Relaxed structures: P63mc CdSe(0001)B on R-3 NiTiO3(0001)

4 cells of CdSe(0001)B on 3 of NiTiO3(0001), with [2-1-10] along [10-10]; the film is strained by +0.4% and +0.4% in the plane and −0.3% along its normal. The learned potential PET-MAD placed the film on the substrate, for up to three pairs of terminations. DFT then relaxed up to 6 Å on each side of the interface, with the rest of the substrate held and the rest of the film rigid, and the same atoms of each slab alone.

The interface (28 Cd, 24 Ni, 72 O, 28 Se and 24 Ti atoms), relaxed in r2SCAN+rVV10:
176
Lattice="7.5276 4.3461 0 -7.5276 4.3461 0 0 0 53.76" pbc="T T F"
Ni -2.51 1.449 6.556
Ni 2.508 1.449 6.556
Ni -0.001 5.795 6.556
O -0.656 1.4 6.91
O -3.394 3.079 6.911
O 1.625 3.079 6.911
O -5.991 4.214 6.909
O -0.972 4.214 6.909
O 4.046 4.214 6.909
O -3.166 5.746 6.91
O 1.853 5.746 6.91
O -0.884 7.425 6.911
Ti -0.001 2.897 7.744
Ti 5.017 2.897 7.744
Ti 2.508 7.243 7.744
Ti 0 -0.001 8.248
Ti -2.51 4.346 8.248
Ti 2.509 4.346 8.248
O 0.718 1.51 9.116
O -1.56 2.97 9.119
O 3.458 2.97 9.119
O -4.175 4.214 9.118
O 0.843 4.214 9.118
O 5.862 4.214 9.118
O -1.791 5.856 9.116
O 3.227 5.856 9.116
O 0.949 7.316 9.119
Ni -2.51 1.449 10.079
Ni 2.508 1.449 10.079
Ni -0.001 5.796 10.079
Ni -5.019 2.898 10.604
Ni -0.001 2.898 10.604
Ni 5.018 2.898 10.604
O -0.968 1.392 11.546
O -3.231 2.812 11.546
O 1.787 2.812 11.546
O -5.838 4.488 11.546
O -0.819 4.488 11.546
O 4.199 4.488 11.546
O -3.477 5.738 11.546
O 1.541 5.738 11.546
O -0.722 7.158 11.546
Ti 0 0 12.341
Ti -2.509 4.346 12.341
Ti 2.509 4.346 12.341
Ti -2.509 1.449 12.957
Ti 2.509 1.449 12.957
Ti 0 5.795 12.957
O 0.819 1.306 13.752
O -1.788 2.983 13.752
O 3.231 2.983 13.752
O -4.05 4.403 13.752
O 0.968 4.402 13.752
O 5.986 4.402 13.752
O -1.69 5.653 13.752
O 3.329 5.652 13.752
O 0.722 7.329 13.752
Ni -5.018 2.897 14.699
Ni 0 2.897 14.699
Ni 5.018 2.897 14.699
Ni 0 0 15.152
Ni -2.509 4.346 15.152
Ni 2.509 4.346 15.152
O -0.819 1.591 16.099
O -3.477 2.841 16.099
O 1.541 2.841 16.099
O -5.74 4.26 16.099
O -0.722 4.26 16.099
O 4.297 4.26 16.099
O -3.329 5.937 16.099
O 1.69 5.937 16.099
O -0.968 7.187 16.099
Ti -2.509 1.449 16.893
Ti 2.509 1.449 16.893
Ti 0 5.795 16.893
Ti -5.018 2.897 17.51
Ti 0 2.897 17.51
Ti 5.018 2.897 17.51
O 0.968 1.505 18.305
O -1.69 2.755 18.305
O 3.329 2.755 18.305
O -4.297 4.432 18.305
O 0.722 4.432 18.305
O 5.74 4.432 18.305
O -1.541 5.851 18.305
O 3.477 5.851 18.305
O 0.819 7.101 18.305
Ni -2.509 4.349 19.267
Ni 2.512 4.344 19.267
Ni 7.525 4.344 19.268
Ni 2.511 1.454 19.715
Ni -0.007 5.792 19.715
Ni 5.024 5.789 19.715
O -0.712 1.37 20.67
O -3.358 3.035 20.676
O 1.677 3.042 20.669
O -5.969 4.265 20.678
O -0.965 4.275 20.668
O 4.066 4.281 20.684
O -3.233 5.725 20.684
O 1.799 5.734 20.676
O -0.833 7.375 20.684
Ti -0.001 2.897 21.539
Ti 2.509 7.241 21.478
Ti -2.508 7.242 21.557
Ti 2.52 4.324 22.06
Ti 7.508 4.345 22.062
Ti -2.499 4.363 22.06
O 0.713 1.491 22.842
O 3.426 2.936 22.85
O -1.573 2.982 22.838
O 0.859 4.216 22.836
O 5.85 4.253 22.849
O -1.747 5.842 22.847
O -4.194 4.256 22.933
O 3.277 5.847 22.931
O 0.919 7.273 22.935
Ni -2.412 1.467 23.61
Ni 2.445 1.517 23.614
Ni -0.03 5.699 23.614
Cd 2.512 7.236 24.582
Se -2.488 7.211 25.851
Se -2.593 2.678 25.964
Se -6.045 5.075 25.974
Se 1.141 5.22 25.965
Cd 0 2.879 26.728
Cd 3.709 4.815 26.958
Cd -3.529 5.104 26.972
Cd -0.143 7.384 26.972
Se 0.022 2.865 29.431
Se -3.726 5.031 29.592
Se 3.774 5.028 29.583
Se 0.022 7.227 29.592
Cd -2.484 2.865 30.401
Cd -6.248 5.038 30.401
Cd 1.28 5.038 30.401
Cd -2.484 7.211 30.401
Se -2.483 2.868 33.058
Se -6.247 5.041 33.058
Se 1.281 5.041 33.058
Se -2.483 7.214 33.058
Cd 0.026 2.868 33.916
Cd -3.737 5.041 33.916
Cd 3.79 5.041 33.916
Cd 0.026 7.214 33.916
Se 0.026 2.865 36.573
Se -3.738 5.038 36.573
Se 3.789 5.038 36.573
Se 0.026 7.211 36.573
Cd -2.484 2.865 37.428
Cd -6.248 5.038 37.428
Cd 1.28 5.038 37.428
Cd -2.484 7.211 37.428
Se -2.483 2.868 40.084
Se -6.247 5.041 40.084
Se 1.281 5.041 40.084
Se -2.483 7.214 40.084
Cd 0.026 2.868 40.943
Cd -3.737 5.041 40.943
Cd 3.79 5.041 40.943
Cd 0.026 7.214 40.943
Se 0.019 2.863 43.547
Se -3.752 5.02 43.61
Se 3.773 5.054 43.611
Se 0.042 7.208 43.61
Cd -2.486 7.211 44.425
Cd 1.249 0.736 44.5
Cd -2.434 2.862 44.504
Cd 1.248 4.985 44.506
Se 1.145 0.918 47.132
Se -2.242 2.872 47.135
Se 1.149 4.821 47.138
Cd -3.842 4.884 47.12
Cd 3.691 5.203 47.123
Se -2.487 7.215 47.1
Cd 0.214 7.215 47.121

The strained slab of P63mc CdSe(0001)B alone (28 Cd and 28 Se atoms), relaxed in r2SCAN+rVV10:
56
Lattice="7.5276 4.3461 0 -7.5276 4.3461 0 0 0 35.84" pbc="T T F"
Cd 6.291 5.042 6.87
Se 1.283 5.037 7.651
Se 1.187 0.692 7.85
Se -2.437 2.788 7.867
Se 5.092 2.942 7.858
Cd -3.747 5.04 8.568
Cd 0.124 3.039 8.829
Cd 3.59 5.035 8.83
Cd 0.122 7.037 8.827
Se -3.74 5.035 11.255
Se 0.027 2.866 11.445
Se 3.782 5.035 11.448
Se 0.027 7.203 11.444
Cd -2.484 2.862 12.243
Cd -6.248 5.035 12.243
Cd 1.28 5.035 12.243
Cd -2.484 7.208 12.243
Se -2.483 2.865 14.9
Se -6.247 5.038 14.9
Se 1.281 5.038 14.9
Se -2.483 7.211 14.9
Cd 0.026 2.865 15.758
Cd -3.737 5.038 15.758
Cd 3.79 5.038 15.758
Cd 0.026 7.211 15.758
Se 0.026 2.862 18.415
Se -3.738 5.035 18.415
Se 3.789 5.035 18.415
Se 0.026 7.208 18.415
Cd -2.484 2.862 19.27
Cd -6.248 5.035 19.27
Cd 1.28 5.035 19.27
Cd -2.484 7.208 19.27
Se -2.483 2.865 21.926
Se -6.247 5.038 21.926
Se 1.281 5.038 21.926
Se -2.483 7.211 21.926
Cd 0.026 2.865 22.784
Cd -3.737 5.038 22.784
Cd 3.79 5.038 22.784
Cd 0.026 7.211 22.784
Se 0.019 2.86 25.389
Se -3.752 5.017 25.452
Se 3.773 5.051 25.452
Se 0.042 7.205 25.452
Cd 1.249 0.733 26.342
Cd -2.434 2.859 26.346
Cd 1.248 4.982 26.348
Cd -2.486 7.208 26.267
Se -2.487 7.212 28.942
Se 1.145 0.915 28.973
Se -2.242 2.869 28.976
Se 1.149 4.818 28.979
Cd -3.842 4.881 28.962
Cd 3.691 5.2 28.965
Cd 0.214 7.212 28.963

The interface (28 Cd, 24 Ni, 72 O, 28 Se and 24 Ti atoms), relaxed in r2SCAN+rVV10:
176
Lattice="7.5276 4.3461 0 -7.5276 4.3461 0 0 0 57.6" pbc="T T F"
Ni -2.51 1.449 6.506
Ni 2.508 1.449 6.506
Ni -0.001 5.795 6.506
O -0.656 1.4 6.86
O -3.394 3.079 6.861
O 1.625 3.079 6.861
O -5.991 4.214 6.859
O -0.972 4.214 6.859
O 4.046 4.214 6.859
O -3.166 5.746 6.86
O 1.853 5.746 6.86
O -0.884 7.425 6.861
Ti -0.001 2.897 7.693
Ti 5.017 2.897 7.693
Ti 2.508 7.243 7.693
Ti 0 -0.001 8.198
Ti -2.51 4.346 8.198
Ti 2.509 4.346 8.198
O 0.718 1.51 9.066
O -1.56 2.97 9.069
O 3.458 2.97 9.069
O -4.175 4.214 9.068
O 0.843 4.214 9.068
O 5.862 4.214 9.068
O -1.791 5.856 9.066
O 3.227 5.856 9.066
O 0.949 7.316 9.069
Ni -2.51 1.449 10.029
Ni 2.508 1.449 10.029
Ni -0.001 5.796 10.029
Ni -5.019 2.898 10.554
Ni -0.001 2.898 10.554
Ni 5.018 2.898 10.554
O -0.968 1.392 11.496
O -3.231 2.812 11.496
O 1.787 2.812 11.496
O -5.838 4.488 11.496
O -0.819 4.488 11.496
O 4.199 4.488 11.496
O -3.477 5.738 11.496
O 1.541 5.738 11.496
O -0.722 7.158 11.496
Ti 0 0 12.291
Ti -2.509 4.346 12.291
Ti 2.509 4.346 12.291
Ti -2.509 1.449 12.907
Ti 2.509 1.449 12.907
Ti 0 5.795 12.907
O 0.819 1.306 13.702
O -1.788 2.983 13.702
O 3.231 2.983 13.702
O -4.05 4.403 13.702
O 0.968 4.402 13.702
O 5.986 4.402 13.702
O -1.69 5.653 13.702
O 3.329 5.652 13.702
O 0.722 7.329 13.702
Ni -5.018 2.897 14.648
Ni 0 2.897 14.648
Ni 5.018 2.897 14.648
Ni 0 0 15.102
Ni -2.509 4.346 15.102
Ni 2.509 4.346 15.102
O -0.819 1.591 16.049
O -3.477 2.841 16.049
O 1.541 2.841 16.049
O -5.74 4.26 16.049
O -0.722 4.26 16.049
O 4.297 4.26 16.049
O -3.329 5.937 16.049
O 1.69 5.937 16.049
O -0.968 7.187 16.049
Ti -2.509 1.449 16.843
Ti 2.509 1.449 16.843
Ti 0 5.795 16.843
Ti -5.018 2.897 17.46
Ti 0 2.897 17.46
Ti 5.018 2.897 17.46
O 0.968 1.505 18.254
O -1.69 2.755 18.254
O 3.329 2.755 18.254
O -4.297 4.432 18.254
O 0.722 4.432 18.254
O 5.74 4.432 18.254
O -1.541 5.851 18.254
O 3.477 5.851 18.254
O 0.819 7.101 18.254
Ni 0 0.001 19.218
Ni -2.508 4.347 19.218
Ni 2.509 4.345 19.218
Ni 2.512 1.453 19.663
Ni -0.005 5.795 19.663
Ni 5.021 5.791 19.663
O -0.715 1.39 20.639
O -3.337 3.032 20.611
O 1.664 3.033 20.639
O -5.974 4.286 20.61
O -0.948 4.272 20.639
O 4.068 4.271 20.636
O -3.222 5.734 20.637
O 1.785 5.722 20.61
O -0.844 7.382 20.636
Ti -5.017 2.898 21.464
Ti 0 2.898 21.515
Ti 5.019 2.899 21.516
Ti 0.006 0.007 21.997
Ti -2.504 4.341 21.998
Ti 2.501 4.347 21.997
O 0.752 1.499 22.84
O -1.586 2.948 22.841
O 3.434 2.978 22.84
O -4.172 4.21 22.786
O 0.837 4.248 22.842
O 5.881 4.232 22.839
O -1.785 5.832 22.841
O 3.223 5.856 22.784
O 0.953 7.322 22.787
Ni -4.992 5.776 23.381
Ni 0.006 5.829 23.38
Ni 4.989 5.784 23.379
Se 4.079 5.138 25.865
Se -3.986 5.331 25.871
Se -0.125 6.952 25.867
Cd -3.032 3.142 26.866
Cd -6.231 4.521 26.865
Cd 1.707 5.417 26.859
Cd 5.007 2.91 26.991
Se 1.179 0.715 29.479
Se -2.508 2.997 29.48
Se 1.316 5.05 29.479
Se 5.014 2.92 29.631
Cd -0.007 2.922 30.385
Cd -3.847 5.115 30.389
Cd 3.814 5.147 30.39
Cd 0.014 7.19 30.39
Se 0 2.92 33.037
Se -3.763 5.093 33.037
Se 3.764 5.093 33.037
Se 0 7.266 33.037
Cd 1.255 0.747 33.892
Cd -2.509 2.92 33.892
Cd 5.018 2.92 33.892
Cd 1.255 5.093 33.892
Se 1.255 0.75 36.549
Se -2.508 2.923 36.549
Se 5.019 2.923 36.549
Se 1.255 5.096 36.549
Cd 0.001 2.923 37.407
Cd -3.762 5.096 37.407
Cd 3.765 5.096 37.407
Cd 0.001 7.269 37.407
Se 0 2.92 40.064
Se -3.763 5.093 40.064
Se 3.764 5.093 40.064
Se 0 7.266 40.064
Cd 1.255 0.747 40.919
Cd -2.509 2.92 40.919
Cd 5.018 2.92 40.919
Cd 1.255 5.093 40.919
Se 1.255 0.75 43.575
Se -2.508 2.923 43.575
Se 5.019 2.923 43.575
Se 1.255 5.096 43.575
Cd 0.019 2.95 44.394
Cd -3.762 5.096 44.406
Cd 3.734 5.095 44.393
Cd 0.018 7.243 44.39
Se 0.095 3.1 47.085
Se -3.767 5.092 47.128
Se 3.551 5.094 47.083
Se 0.091 7.111 47.074
Cd 1.13 0.758 47.184
Cd -2.45 2.807 47.18
Cd 5.071 3.031 47.173
Cd 1.239 5.109 48.664
Se 1.208 5.223 51.071

The strained slab of P63mc CdSe(0001)B alone (28 Cd and 28 Se atoms), relaxed in r2SCAN+rVV10:
56
Lattice="7.5276 4.3461 0 -7.5276 4.3461 0 0 0 38.4" pbc="T T F"
Se 3.793 5.029 6.588
Se -3.73 5.159 6.589
Se -0.087 7.269 6.59
Cd -3.049 2.92 7.659
Cd 5.011 2.923 7.681
Cd -6.012 4.633 7.653
Cd 1.513 5.557 7.655
Se 1.244 0.756 10.248
Se -2.512 2.923 10.252
Se 5.011 2.924 10.332
Se 1.242 5.091 10.25
Cd -0.01 2.923 11.128
Cd -3.775 5.097 11.128
Cd 3.752 5.096 11.128
Cd -0.009 7.271 11.128
Se -0.005 2.923 13.778
Se -3.769 5.096 13.778
Se 3.759 5.096 13.778
Se -0.005 7.269 13.778
Cd 1.249 0.749 14.633
Cd -2.514 2.922 14.633
Cd 5.013 2.922 14.633
Cd 1.249 5.095 14.633
Se 1.25 0.753 17.29
Se -2.514 2.926 17.29
Se 5.014 2.926 17.29
Se 1.25 5.099 17.29
Cd -0.004 2.926 18.148
Cd -3.768 5.099 18.148
Cd 3.76 5.099 18.148
Cd -0.004 7.272 18.148
Se -0.005 2.923 20.805
Se -3.769 5.096 20.805
Se 3.759 5.096 20.805
Se -0.005 7.269 20.805
Cd 1.249 0.749 21.66
Cd -2.514 2.922 21.66
Cd 5.013 2.922 21.66
Cd 1.249 5.095 21.66
Se 1.25 0.753 24.316
Se -2.514 2.926 24.316
Se 5.014 2.926 24.316
Se 1.25 5.099 24.316
Cd 0.013 2.952 25.134
Cd -3.767 5.098 25.146
Cd 3.729 5.098 25.134
Cd 0.012 7.245 25.131
Se 0.09 3.102 27.826
Se 3.546 5.097 27.824
Se 0.085 7.114 27.814
Cd 1.125 0.761 27.924
Cd -2.456 2.809 27.921
Cd 5.066 3.033 27.913
Se -3.772 5.094 27.869
Cd 1.234 5.112 29.405
Se 1.203 5.226 31.812
